Relaxed point defects in WSi2N4 (R3m)

Each is one defect in a periodic cell, named by the atoms that it adds and removes. Nearby atoms may have rearranged, and its site needn't be the most stable one. Unless it was free, the lattice is the bulk crystal's, which may come from another functional.

One interstitial W atom (N48Si24W13, charge +2, atomic moments summing to 1.7 μB), loosely relaxed in r2SCAN+rVV10:
85
Lattice="-8.6804 5.0116 0 0 10.0233 0 -1.4467 -0.8353 -9.9415" pbc="T T T"
W -4.342 0.843 -9.93
W -4.35 5.839 -9.921
W -5.798 8.346 -9.921
W -10.12 10.851 -9.93
N -1.436 9.193 -8.818
N -2.885 1.665 -8.695
N -7.244 4.174 -8.7
N -4.343 4.17 -8.676
N -1.447 4.172 -8.682
N -8.687 6.672 -8.7
N -5.799 6.674 -8.677
N -2.887 6.683 -8.675
N -7.24 9.187 -8.676
N -4.336 9.192 -8.675
N -8.68 11.703 -8.695
N -5.79 11.694 -8.682
Si -1.446 9.187 -7.198
Si -2.893 1.7 -6.971
Si -7.208 4.161 -6.976
Si -8.68 6.71 -6.976
Si -2.92 6.663 -6.954
Si -4.369 9.173 -6.954
Si -8.654 11.678 -6.971
Si -4.341 4.173 -6.94
Si -1.447 4.184 -6.946
Si -5.797 6.675 -6.941
Si -7.236 9.188 -6.94
Si -5.78 11.688 -6.946
N -1.445 2.506 -6.451
N -8.705 4.996 -6.497
N -1.445 7.547 -6.493
N -2.866 10.008 -6.493
N -7.231 12.529 -6.451
N -4.335 2.501 -6.449
N -5.791 5.006 -6.449
N -2.895 5.01 -6.443
N -7.24 7.515 -6.449
N -4.345 7.514 -6.44
N -8.681 10.028 -6.449
N -5.788 10.022 -6.443
W -1.446 9.188 -4.941
N -5.784 3.342 -3.499
N -2.901 3.345 -3.495
N -4.333 5.849 -3.496
N -1.445 5.842 -3.468
N -7.226 5.85 -3.487
N -8.678 8.353 -3.498
N -5.781 8.356 -3.496
N -7.233 10.849 -3.495
N -4.343 10.861 -3.468
N -1.454 0.817 -3.447
N -2.87 8.365 -3.434
N -8.699 13.365 -3.446
Si -4.343 2.515 -2.991
Si -1.45 2.541 -3.006
Si -5.775 5.009 -3.007
Si -2.9 5.007 -2.989
Si -7.228 7.528 -3.007
Si -4.364 7.503 -2.991
Si -8.673 10.015 -2.99
Si -5.794 10.019 -2.989
Si -7.204 12.507 -3.006
Si -8.628 5.041 -2.91
Si -1.445 7.454 -2.879
Si -2.947 10.055 -2.879
N -4.338 2.504 -1.254
N -1.456 2.505 -1.275
N -5.773 5.008 -1.272
N -2.896 5.015 -1.252
N -7.229 7.53 -1.272
N -4.33 7.522 -1.257
N -8.68 10.024 -1.254
N -5.785 10.018 -1.252
N -7.238 12.52 -1.275
N -8.688 5.006 -1.241
N -1.454 7.505 -1.203
N -2.907 10.021 -1.202
W -7.215 4.166 -0.037
W -4.336 4.173 -0.001
W -1.45 4.18 -0.002
W -8.68 6.702 -0.037
W -5.79 6.68 -0.012
W -7.232 9.192 -0.001
W -1.462 9.178 0
W -5.785 11.688 -0.002

One interstitial W atom (N48Si24W13, charge +1, atomic moments summing to 0.8 μB), loosely relaxed in r2SCAN+rVV10:
85
Lattice="-8.6804 5.0116 0 0 10.0233 0 -1.4467 -0.8353 -9.9415" pbc="T T T"
W -4.339 0.842 -9.93
W -2.896 3.346 -9.938
W -4.349 5.844 -9.922
W -5.793 8.345 -9.922
W -10.12 10.854 -9.931
W -7.23 10.852 -9.938
N -1.442 9.19 -8.808
N -2.882 1.664 -8.694
N -7.248 4.173 -8.703
N -4.344 4.174 -8.675
N -1.446 4.176 -8.679
N -8.69 6.67 -8.703
N -5.799 6.674 -8.675
N -2.885 6.69 -8.679
N -7.237 9.185 -8.675
N -4.328 9.19 -8.679
N -8.679 11.705 -8.694
N -5.786 11.693 -8.679
Si -1.443 9.189 -7.167
Si -2.886 1.697 -6.969
Si -7.208 4.166 -6.978
Si -8.676 6.708 -6.978
Si -2.906 6.674 -6.955
Si -4.353 9.18 -6.955
Si -8.653 11.685 -6.969
Si -4.335 4.177 -6.942
Si -1.442 4.188 -6.946
Si -5.791 6.679 -6.942
Si -7.23 9.19 -6.942
Si -5.774 11.691 -6.946
N -4.329 2.506 -6.45
N -1.439 2.512 -6.455
N -8.69 5.005 -6.506
N -5.785 5.008 -6.452
N -7.235 7.519 -6.452
N -1.434 7.545 -6.485
N -8.674 10.031 -6.451
N -2.863 10.019 -6.485
N -7.223 12.531 -6.455
N -2.89 5.016 -6.447
N -4.339 7.517 -6.444
N -5.781 10.023 -6.447
W -1.409 9.209 -4.876
N -5.787 3.334 -3.489
N -2.915 3.361 -3.487
N -4.345 5.847 -3.489
N -1.455 5.825 -3.468
N -7.22 5.853 -3.498
N -5.788 8.347 -3.488
N -8.685 8.355 -3.489
N -7.226 10.828 -3.487
N -4.362 10.861 -3.468
N -1.506 0.889 -3.415
N -2.887 8.356 -3.419
N -8.663 13.285 -3.415
Si -4.345 2.512 -2.989
Si -1.466 2.554 -2.991
Si -8.672 5.015 -3.042
Si -5.791 5.006 -3.008
Si -2.911 5.012 -2.984
Si -7.24 7.515 -3.008
Si -4.366 7.502 -2.988
Si -8.677 10.014 -2.989
Si -5.794 10.006 -2.984
Si -7.201 12.487 -2.991
Si -1.436 7.45 -2.903
Si -2.946 10.065 -2.903
N -4.337 2.502 -1.251
N -1.461 2.522 -1.26
N -8.69 5.005 -1.303
N -5.776 5.007 -1.271
N -7.232 7.528 -1.271
N -4.336 7.519 -1.252
N -8.682 10.026 -1.251
N -7.226 12.508 -1.261
N -2.899 5.017 -1.246
N -1.457 7.498 -1.212
N -5.784 10.014 -1.246
N -2.915 10.023 -1.212
W -7.226 4.167 -0.048
W -4.339 4.172 0.001
W -8.684 6.692 -0.048
W -5.792 6.679 -0.011
W -7.236 9.19 0.001
W -1.456 9.182 -0.022

N in place of one Si atom (N49Si23W12, charge +1), loosely relaxed in r2SCAN+rVV10:
84
Lattice="-8.6804 5.0116 0 0 10.0233 0 -1.4467 -0.8353 -9.9415" pbc="T T T"
W -1.453 0.815 -9.911
W -5.8 3.327 -9.928
W -7.253 5.832 -9.92
W -4.361 5.824 -9.94
W -8.698 8.342 -9.929
W -5.814 8.341 -9.94
W -8.699 13.365 -9.911
N -2.899 1.652 -8.704
N -7.238 4.175 -8.669
N -4.331 4.151 -8.693
N -1.454 4.173 -8.696
N -8.68 6.674 -8.668
N -5.802 6.67 -8.688
N -2.916 6.662 -8.723
N -7.248 9.202 -8.693
N -4.366 9.173 -8.722
N -8.696 11.693 -8.705
N -5.791 11.684 -8.697
N -1.504 9.152 -8.621
N -1.695 9.037 -7.201
Si -2.794 1.611 -6.981
Si -1.418 4.191 -6.954
Si -2.933 6.69 -6.989
Si -4.349 9.145 -6.988
Si -5.756 11.706 -6.954
Si -8.679 11.805 -6.982
Si -7.224 4.228 -6.893
Si -4.291 4.152 -6.944
Si -8.627 6.66 -6.893
Si -5.804 6.668 -6.934
Si -7.227 9.238 -6.944
N -1.528 7.716 -6.64
N -2.76 9.849 -6.637
N -4.264 2.452 -6.475
N -1.413 2.517 -6.468
N -5.708 4.997 -6.459
N -2.855 5.037 -6.47
N -4.356 7.505 -6.473
N -7.203 7.588 -6.459
N -5.743 10.038 -6.469
N -8.686 10.111 -6.475
N -7.204 12.547 -6.468
N -8.476 5.126 -6.284
N -1.462 0.824 -3.462
N -5.797 3.333 -3.464
N -2.902 3.33 -3.466
N -4.352 5.835 -3.457
N -1.459 5.836 -3.474
N -8.689 8.342 -3.464
N -5.8 8.343 -3.458
N -2.911 8.339 -3.47
N -4.353 10.848 -3.474
N -7.245 10.851 -3.466
N -8.694 13.351 -3.462
N -7.241 5.839 -3.443
Si -4.351 2.497 -2.99
Si -1.456 2.492 -2.988
Si -8.693 5.001 -2.997
Si -5.799 5.001 -2.974
Si -2.905 5 -2.986
Si -7.245 7.507 -2.974
Si -4.355 7.505 -2.981
Si -1.461 7.507 -2.994
Si -8.691 10.013 -2.99
Si -5.8 10.014 -2.986
Si -2.906 10.011 -2.995
Si -7.247 12.523 -2.988
N -1.471 7.498 -1.251
N -2.92 10.006 -1.252
N -4.355 2.499 -1.244
N -1.451 2.484 -1.244
N -8.699 4.998 -1.229
N -5.804 5 -1.227
N -2.904 4.993 -1.241
N -7.249 7.502 -1.227
N -4.364 7.5 -1.236
N -8.691 10.008 -1.245
N -5.806 10.017 -1.241
N -7.251 12.531 -1.243
W -1.454 4.154 -0.001
W -0.008 6.669 -0.008
W -1.486 9.162 -0.008
W -5.807 11.691 -0.001
W -2.905 11.686 -0.008

N in place of one Si atom (N49Si23W12, charge -1), loosely relaxed in r2SCAN+rVV10:
84
Lattice="-8.6804 5.0116 0 0 10.0233 0 -1.4467 -0.8353 -9.9415" pbc="T T T"
W -1.459 0.815 -9.903
W -5.798 3.335 -9.93
W -2.893 3.325 -9.938
W -7.247 5.837 -9.918
W -8.687 8.34 -9.929
W -7.245 10.862 -9.939
W -8.7 13.359 -9.905
N -2.894 1.654 -8.687
N -7.235 4.174 -8.664
N -4.331 4.158 -8.688
N -1.446 4.176 -8.689
N -8.681 6.677 -8.664
N -5.794 6.674 -8.678
N -2.916 6.673 -8.719
N -7.242 9.201 -8.688
N -4.356 9.167 -8.719
N -8.692 11.696 -8.687
N -5.784 11.689 -8.688
N -1.566 9.114 -8.625
N -2.067 8.822 -7.288
Si -2.775 1.616 -6.961
Si -1.409 4.204 -6.952
Si -2.904 6.725 -6.986
Si -4.304 9.152 -6.985
Si -5.741 11.707 -6.952
Si -8.664 11.819 -6.961
Si -7.24 4.242 -6.888
Si -4.285 4.163 -6.946
Si -8.625 6.639 -6.888
Si -5.794 6.675 -6.927
Si -7.215 9.237 -6.946
N -4.254 2.463 -6.468
N -1.396 2.536 -6.462
N -5.705 5 -6.457
N -2.854 5.043 -6.477
N -7.2 7.588 -6.457
N -1.488 7.673 -6.547
N -2.779 9.906 -6.542
N -5.736 10.037 -6.477
N -8.671 10.114 -6.468
N -7.179 12.553 -6.462
N -4.354 7.506 -6.45
N -8.503 5.11 -6.312
N -1.458 0.828 -3.471
N -5.795 3.337 -3.467
N -2.899 3.33 -3.471
N -7.233 5.844 -3.45
N -4.349 5.834 -3.46
N -1.455 5.832 -3.489
N -8.686 8.343 -3.467
N -5.799 8.346 -3.46
N -2.909 8.34 -3.482
N -7.243 10.854 -3.471
N -4.354 10.853 -3.489
N -8.689 13.352 -3.471
Si -4.349 2.498 -2.988
Si -1.452 2.493 -2.982
Si -8.688 5.004 -3.002
Si -5.797 5.004 -2.967
Si -2.901 5 -2.984
Si -7.243 7.507 -2.967
Si -4.352 7.507 -2.981
Si -1.458 7.507 -3.005
Si -8.688 10.014 -2.988
Si -5.797 10.018 -2.984
Si -2.905 10.013 -3.005
Si -7.244 12.525 -2.983
N -4.352 2.503 -1.256
N -2.899 4.993 -1.252
N -4.361 7.502 -1.251
N -1.464 7.484 -1.277
N -8.685 10.009 -1.255
N -5.803 10.022 -1.252
N -2.928 10.019 -1.277
N -1.445 2.489 -1.249
N -8.69 5.002 -1.25
N -5.805 5.003 -1.231
N -7.248 7.501 -1.232
N -7.245 12.533 -1.249
W -2.908 6.665 -0.004
W -0.011 6.674 -0.007
W -4.36 9.177 -0.003
W -1.481 9.164 -0.049
W -2.903 11.683 -0.006

N in place of one Si atom (N49Si23W12, charge -3), loosely relaxed in r2SCAN+rVV10:
84
Lattice="-8.6804 5.0116 0 0 10.0233 0 -1.4467 -0.8353 -9.9415" pbc="T T T"
W -1.454 0.783 -9.881
W -5.787 3.331 -9.935
W -2.892 3.307 -9.927
W -7.243 5.834 -9.916
W -8.686 8.323 -9.931
W -4.329 10.84 -9.933
W -8.687 13.328 -9.931
N -2.917 6.658 -8.765
N -7.24 4.167 -8.669
N -4.335 4.187 -8.714
N -1.445 4.171 -8.696
N -5.779 6.686 -8.693
N -1.524 8.969 -8.677
N -7.238 9.182 -8.709
N -4.302 9.175 -8.697
N -8.656 11.659 -8.722
N -5.778 11.687 -8.696
N -2.892 1.636 -8.628
N -8.685 6.659 -8.65
N -1.926 8.719 -7.327
Si -1.435 4.214 -6.953
Si -4.327 4.253 -6.976
Si -2.871 6.783 -7.026
Si -7.206 9.226 -6.966
Si -8.626 11.739 -6.987
Si -7.261 4.252 -6.885
Si -8.672 6.638 -6.865
Si -5.781 6.737 -6.935
Si -4.143 9.251 -6.885
Si -5.735 11.713 -6.937
Si -2.904 1.677 -6.816
N -1.396 7.5 -6.596
N -4.357 2.635 -6.481
N -5.74 5.069 -6.481
N -2.874 5.077 -6.515
N -4.329 7.539 -6.455
N -7.217 7.588 -6.473
N -5.785 10.04 -6.513
N -8.662 10.065 -6.484
N -7.189 12.555 -6.479
N -1.429 2.566 -6.443
N -8.495 5.126 -6.267
N -3.223 10.324 -6.023
N -1.445 0.828 -3.467
N -5.79 3.334 -3.471
N -2.892 3.317 -3.468
N -7.223 5.838 -3.454
N -4.341 5.827 -3.468
N -1.45 5.815 -3.505
N -8.682 8.327 -3.462
N -5.801 8.335 -3.463
N -2.907 8.329 -3.494
N -7.247 10.839 -3.481
N -4.377 10.858 -3.451
N -8.681 13.343 -3.49
Si -2.91 10.015 -3.054
Si -4.348 2.492 -2.98
Si -1.448 2.48 -2.966
Si -8.682 4.995 -3.015
Si -5.789 4.999 -2.969
Si -2.894 4.988 -2.991
Si -7.239 7.496 -2.958
Si -4.347 7.502 -2.99
Si -1.454 7.497 -3.033
Si -8.688 9.999 -2.992
Si -5.8 10.009 -2.983
Si -7.239 12.513 -3
N -4.334 2.503 -1.255
N -8.673 4.987 -1.27
N -2.891 4.981 -1.266
N -4.362 7.504 -1.265
N -1.454 7.461 -1.314
N -8.685 9.982 -1.266
N -5.801 9.999 -1.258
N -2.918 10.024 -1.301
N -7.227 12.506 -1.278
N -1.435 2.474 -1.236
N -5.79 5.002 -1.243
N -7.251 7.482 -1.229
W -1.469 9.143 -0.086
W -2.904 6.665 -0.033
W -4.335 9.182 -0.006
W -8.681 11.663 -0.032
W -5.78 11.676 -0.017

N in place of one Si atom (N49Si23W12, charge -5), loosely relaxed in r2SCAN+rVV10:
84
Lattice="-8.6804 5.0116 0 0 10.0233 0 -1.4467 -0.8353 -9.9415" pbc="T T T"
W -7.221 5.839 -9.936
W -8.669 8.334 -9.938
N -1.425 9.177 -8.814
N -2.872 1.674 -8.708
N -7.228 4.168 -8.678
N -4.319 4.171 -8.715
N -1.435 4.16 -8.693
N -8.671 6.656 -8.675
N -5.759 6.674 -8.695
N -2.871 6.682 -8.687
N -7.218 9.175 -8.712
N -4.338 9.165 -8.676
N -8.672 11.693 -8.681
N -5.78 11.685 -8.707
Si -4.304 4.149 -6.988
Si -5.738 6.674 -6.951
Si -7.193 9.173 -6.989
Si -5.778 11.687 -6.974
Si -2.848 1.55 -6.921
Si -1.417 4.143 -6.948
Si -7.264 4.201 -6.906
Si -8.641 6.587 -6.905
Si -2.794 6.699 -6.917
Si -4.208 9.22 -6.88
Si -8.718 11.709 -6.91
N -2.615 9.876 -6.845
N -4.327 2.494 -6.531
N -1.419 2.476 -6.462
N -5.71 4.994 -6.491
N -2.878 4.957 -6.488
N -7.176 7.533 -6.488
N -4.297 7.508 -6.456
N -8.629 9.967 -6.489
N -5.778 10.023 -6.521
N -7.208 12.514 -6.473
N -8.467 5.095 -6.263
N -1.415 7.296 -6.276
N -3.341 10.251 -5.504
Si -2.915 10.03 -3.887
N -1.411 0.845 -3.556
N -5.777 3.343 -3.469
N -2.89 3.325 -3.481
N -4.326 5.842 -3.478
N -1.434 5.823 -3.466
N -7.203 5.851 -3.483
N -8.668 8.34 -3.473
N -2.878 8.311 -3.526
N -5.768 8.354 -3.477
N -7.23 10.846 -3.473
N -8.664 13.346 -3.498
N -4.384 10.882 -3.419
Si -8.679 5.005 -3.051
Si -4.333 2.493 -2.958
Si -1.444 2.471 -2.99
Si -5.774 5.012 -2.98
Si -2.882 4.999 -2.992
Si -7.216 7.51 -2.985
Si -4.31 7.527 -2.984
Si -1.44 7.518 -3.009
Si -8.672 10.009 -2.981
Si -5.774 10.021 -2.958
Si -7.227 12.522 -2.989
N -4.332 2.506 -1.252
N -1.438 2.485 -1.279
N -8.671 5.006 -1.334
N -5.771 5.009 -1.265
N -2.886 5.002 -1.274
N -7.214 7.508 -1.267
N -4.321 7.511 -1.27
N -1.432 7.508 -1.284
N -8.663 10.011 -1.264
N -5.787 10.011 -1.253
N -7.221 12.52 -1.27
N -2.884 10.017 -1.232
W -7.246 4.183 -0.012
W -4.328 4.169 -0.001
W -1.436 4.162 -0.014
W -8.666 6.642 -0.017
W -2.872 6.681 -0.011
W -4.3 9.193 -0.014
W -1.431 9.202 -0.027
W -8.664 11.692 -0.001
W -5.778 11.687 -0.002
W -2.879 11.655 -0.008

N in place of one Si atom (N49Si23W12, charge -7), loosely relaxed in r2SCAN+rVV10:
84
Lattice="-8.6804 5.0116 0 0 10.0233 0 -1.4467 -0.8353 -9.9415" pbc="T T T"
W -4.316 5.876 -9.939
N -1.455 9.208 -8.808
N -2.895 1.687 -8.69
N -7.254 4.189 -8.678
N -4.345 4.187 -8.715
N -1.447 4.178 -8.706
N -8.681 6.68 -8.68
N -5.784 6.709 -8.693
N -2.899 6.7 -8.661
N -7.225 9.2 -8.712
N -4.334 9.209 -8.69
N -8.689 11.711 -8.668
N -5.8 11.718 -8.687
Si -4.342 4.221 -6.996
Si -1.456 4.187 -6.974
Si -5.776 6.728 -6.953
Si -7.251 9.235 -6.99
Si -2.913 1.643 -6.926
Si -7.305 4.253 -6.914
Si -8.679 6.643 -6.915
Si -4.284 9.267 -6.923
Si -5.819 11.738 -6.947
Si -2.791 6.792 -6.832
N -1.466 7.895 -6.789
Si -8.819 11.81 -6.828
N -1.454 2.533 -6.483
N -4.379 2.583 -6.495
N -2.9 5.01 -6.535
N -5.756 5.052 -6.508
N -7.218 7.593 -6.495
N -4.341 7.564 -6.462
N -8.693 10.031 -6.526
N -5.837 10.065 -6.493
N -7.26 12.569 -6.446
N -8.502 5.158 -6.276
N -3.089 10.181 -6.304
N -1.518 6.97 -5.44
Si -1.652 7.355 -3.652
N -2.95 8.588 -3.657
N -4.505 5.743 -3.609
N -1.453 0.906 -3.486
N -5.847 3.304 -3.461
N -1.272 5.606 -3.537
N -7.273 5.82 -3.473
N -8.608 8.282 -3.456
N -7.184 10.819 -3.465
N -4.367 10.938 -3.455
N -8.723 13.327 -3.513
N -2.907 3.41 -3.447
N -5.713 8.311 -3.448
Si -8.739 4.972 -3.056
Si -4.345 2.572 -2.984
Si -1.455 2.566 -2.999
Si -5.858 4.969 -3.006
Si -2.882 5.287 -3.015
Si -4.057 7.382 -3.036
Si -7.157 7.474 -2.986
Si -8.586 9.939 -2.967
Si -5.734 9.983 -2.994
Si -2.904 10.114 -3.031
Si -7.307 12.496 -2.991
N -4.352 2.535 -1.255
N -1.448 2.529 -1.267
N -8.698 5.01 -1.325
N -5.802 5.013 -1.271
N -2.901 5.05 -1.264
N -7.213 7.51 -1.258
N -4.303 7.514 -1.275
N -1.46 7.509 -1.26
N -5.778 10.026 -1.263
N -2.898 10.057 -1.287
N -7.257 12.527 -1.265
N -8.65 10.012 -1.249
W -2.893 1.691 -0.004
W -0.003 1.652 -0.018
W -4.35 4.198 -0.008
W -1.447 4.191 -0.015
W -5.778 6.686 -0.005
W -0.023 6.707 -0.001
W -7.224 9.185 0.001
W -4.325 9.198 -0.019
W -1.434 9.19 -0.03
W -5.8 11.711 -0.002
W -7.272 14.218 -0.01

N in place of one Si atom (N49Si23W12, charge -2, atomic moments summing to 0.8 μB), loosely relaxed in r2SCAN+rVV10:
84
Lattice="-8.6804 5.0116 0 0 10.0233 0 -1.4467 -0.8353 -9.9415" pbc="T T T"
W -1.456 0.801 -9.886
W -5.786 3.335 -9.936
W -2.889 3.314 -9.929
W -7.241 5.836 -9.92
W -8.686 8.33 -9.931
W -4.332 10.843 -9.933
W -8.673 13.337 -9.933
N -7.232 4.169 -8.673
N -4.334 4.181 -8.705
N -1.445 4.174 -8.693
N -8.684 6.667 -8.657
N -5.784 6.686 -8.688
N -2.917 6.651 -8.745
N -1.489 9.023 -8.65
N -7.238 9.188 -8.703
N -4.314 9.179 -8.691
N -8.66 11.667 -8.723
N -5.78 11.691 -8.694
N -2.894 1.647 -8.641
N -1.981 8.633 -7.381
Si -4.333 4.229 -6.965
Si -1.432 4.202 -6.953
Si -2.912 6.732 -7.007
Si -7.214 9.226 -6.959
Si -8.62 11.746 -6.999
Si -7.262 4.252 -6.892
Si -8.673 6.635 -6.874
Si -5.792 6.726 -6.934
Si -4.2 9.244 -6.901
Si -5.748 11.715 -6.942
Si -2.891 1.674 -6.85
N -1.422 7.541 -6.627
N -4.35 2.598 -6.472
N -5.743 5.058 -6.472
N -2.876 5.056 -6.494
N -4.339 7.538 -6.455
N -7.224 7.584 -6.467
N -5.784 10.044 -6.496
N -8.673 10.078 -6.482
N -7.197 12.557 -6.475
N -1.43 2.557 -6.448
N -8.529 5.104 -6.306
N -3.114 10.243 -6.128
N -1.443 0.829 -3.462
N -5.787 3.335 -3.472
N -2.889 3.322 -3.468
N -7.225 5.839 -3.454
N -4.338 5.831 -3.468
N -1.447 5.826 -3.497
N -8.68 8.334 -3.464
N -5.796 8.338 -3.462
N -2.902 8.332 -3.487
N -7.241 10.844 -3.478
N -4.363 10.856 -3.462
N -8.681 13.347 -3.481
Si -4.343 2.494 -2.984
Si -1.444 2.486 -2.971
Si -8.68 4.999 -3.005
Si -5.787 5.001 -2.975
Si -2.892 4.994 -2.989
Si -7.237 7.5 -2.963
Si -4.344 7.505 -2.987
Si -1.451 7.502 -3.016
Si -8.683 10.005 -2.991
Si -5.794 10.011 -2.985
Si -2.902 10.015 -3.038
Si -7.236 12.517 -2.998
N -4.333 2.503 -1.256
N -8.674 4.993 -1.256
N -2.889 4.987 -1.262
N -4.357 7.508 -1.258
N -1.455 7.478 -1.293
N -8.683 9.993 -1.262
N -5.796 10.004 -1.257
N -2.907 10.019 -1.287
N -7.228 12.513 -1.271
N -1.433 2.48 -1.236
N -5.787 5.005 -1.245
N -7.251 7.489 -1.23
W -1.468 9.155 -0.056
W -2.906 6.665 -0.022
W -4.337 9.186 -0.001
W -8.682 11.67 -0.024
W -5.777 11.679 -0.015

N in place of one Si atom (N49Si23W12, charge -4, atomic moments summing to 0.9 μB), loosely relaxed in r2SCAN+rVV10:
84
Lattice="-8.6804 5.0116 0 0 10.0233 0 -1.4467 -0.8353 -9.9415" pbc="T T T"
W -7.215 5.841 -9.936
W -8.665 8.334 -9.938
W -10.116 10.843 -9.939
N -1.444 9.182 -8.829
N -2.881 1.682 -8.714
N -7.224 4.174 -8.679
N -4.319 4.166 -8.72
N -1.433 4.153 -8.694
N -8.665 6.66 -8.68
N -5.754 6.676 -8.697
N -2.873 6.673 -8.689
N -7.219 9.178 -8.716
N -4.351 9.17 -8.675
N -8.678 11.687 -8.682
N -5.788 11.692 -8.708
Si -4.303 4.147 -6.985
Si -7.191 9.173 -6.984
Si -5.779 11.686 -6.97
Si -2.845 1.553 -6.927
Si -1.415 4.141 -6.945
Si -7.263 4.2 -6.897
Si -8.639 6.59 -6.902
Si -5.737 6.673 -6.949
Si -2.795 6.695 -6.91
Si -4.211 9.213 -6.884
N -2.61 9.871 -6.884
Si -8.718 11.709 -6.9
N -4.323 2.488 -6.534
N -1.418 2.473 -6.465
N -5.71 4.992 -6.492
N -2.876 4.955 -6.49
N -7.174 7.532 -6.491
N -4.295 7.506 -6.456
N -8.629 9.968 -6.491
N -5.772 10.021 -6.52
N -7.207 12.514 -6.472
N -8.478 5.09 -6.275
N -1.417 7.308 -6.283
N -3.309 10.238 -5.535
Si -2.906 10.027 -3.909
N -1.412 0.842 -3.553
N -5.777 3.341 -3.465
N -2.889 3.325 -3.479
N -7.204 5.849 -3.479
N -4.325 5.843 -3.472
N -1.432 5.825 -3.462
N -8.668 8.339 -3.471
N -2.876 8.317 -3.524
N -5.766 8.354 -3.474
N -7.225 10.847 -3.466
N -8.663 13.347 -3.491
N -4.371 10.877 -3.429
Si -4.331 2.491 -2.962
Si -1.445 2.471 -2.993
Si -8.679 5.005 -3.047
Si -5.773 5.012 -2.982
Si -2.881 4.999 -2.993
Si -7.214 7.51 -2.988
Si -4.309 7.528 -2.985
Si -1.438 7.519 -3.01
Si -8.67 10.009 -2.983
Si -5.768 10.02 -2.962
Si -7.226 12.523 -2.988
N -4.34 2.51 -1.251
N -1.443 2.485 -1.275
N -8.675 5.008 -1.323
N -5.774 5.011 -1.258
N -2.886 4.999 -1.269
N -7.209 7.51 -1.263
N -4.315 7.514 -1.266
N -1.433 7.506 -1.276
N -8.661 10.006 -1.261
N -5.786 10.015 -1.25
N -7.229 12.523 -1.261
N -2.886 10.019 -1.214
W -7.24 4.184 -0.001
W -4.333 4.178 0
W -1.437 4.161 -0.016
W -8.667 6.657 -0.015
W -2.87 6.674 -0.009
W -4.303 9.198 -0.012
W -1.449 9.2 -0.019
W -5.788 11.687 -0.001
W -2.894 11.662 -0.005

N in place of one W atom (N49Si24W11, charge +1), loosely relaxed in r2SCAN+rVV10:
84
Lattice="-8.6804 5.0116 0 0 10.0233 0 -1.4467 -0.8353 -9.9415" pbc="T T T"
W -1.45 0.835 -9.925
W -2.901 3.31 -9.94
W -8.695 3.409 -9.905
W -4.283 5.81 -9.937
W -1.509 5.81 -9.935
W -7.208 5.873 -9.94
W -5.777 8.415 -9.904
W -7.273 10.883 -9.939
W -4.345 10.859 -9.925
N -2.899 1.642 -8.678
N -4.352 4.143 -8.69
N -1.452 4.143 -8.688
N -7.224 4.2 -8.69
N -2.901 6.52 -8.679
N -8.671 6.688 -8.687
N -5.746 6.724 -8.695
N -7.252 9.204 -8.693
N -4.491 9.227 -8.672
N -1.297 9.227 -8.671
N -8.733 11.732 -8.696
N -5.807 11.698 -8.69
Si -2.899 6.659 -6.975
Si -4.351 9.179 -6.965
Si -1.446 9.178 -6.964
Si -8.702 11.699 -6.95
Si -2.898 1.653 -6.934
Si -7.238 4.183 -6.941
Si -4.339 4.165 -6.943
Si -1.458 4.165 -6.943
Si -8.679 6.676 -6.941
Si -5.775 6.688 -6.95
Si -7.237 9.194 -6.942
Si -5.798 11.686 -6.943
N -4.347 2.492 -6.458
N -1.449 2.493 -6.459
N -5.785 5.013 -6.47
N -7.23 7.518 -6.471
N -4.332 7.513 -6.462
N -1.463 7.512 -6.465
N -8.689 10.024 -6.475
N -2.897 10.006 -6.471
N -7.245 12.53 -6.474
N -8.676 5.014 -6.429
N -2.899 4.986 -6.427
N -5.799 10.025 -6.432
N -1.451 0.856 -3.562
N -2.909 3.332 -3.475
N -7.243 5.836 -3.46
N -1.451 5.811 -3.512
N -8.675 8.345 -3.479
N -2.882 8.346 -3.479
N -4.339 10.846 -3.453
N -8.7 13.357 -3.479
N -5.798 3.334 -3.449
N -4.345 5.852 -3.449
N -5.785 8.347 -3.449
N -7.238 10.864 -3.445
Si -8.71 5.013 -3.082
Si -2.871 10.023 -3.077
Si -4.347 2.5 -2.978
Si -1.451 2.512 -3.009
Si -5.79 5.008 -2.984
Si -2.897 5.001 -2.994
Si -7.236 7.513 -2.981
Si -4.328 7.524 -2.967
Si -1.452 7.477 -2.974
Si -8.687 10.013 -2.99
Si -5.793 10.019 -2.981
Si -7.255 12.536 -2.964
N -1.452 2.511 -1.265
N -8.843 5.062 -1.298
N -1.453 7.344 -1.271
N -2.73 10.069 -1.293
N -4.355 2.498 -1.239
N -5.808 5.032 -1.246
N -2.904 4.98 -1.244
N -7.23 7.512 -1.243
N -4.274 7.562 -1.223
N -8.685 9.99 -1.244
N -5.777 10.04 -1.24
N -7.309 12.571 -1.22
N -1.449 9.902 -0.586
W -4.359 4.17 0
W -7.23 9.18 0.001
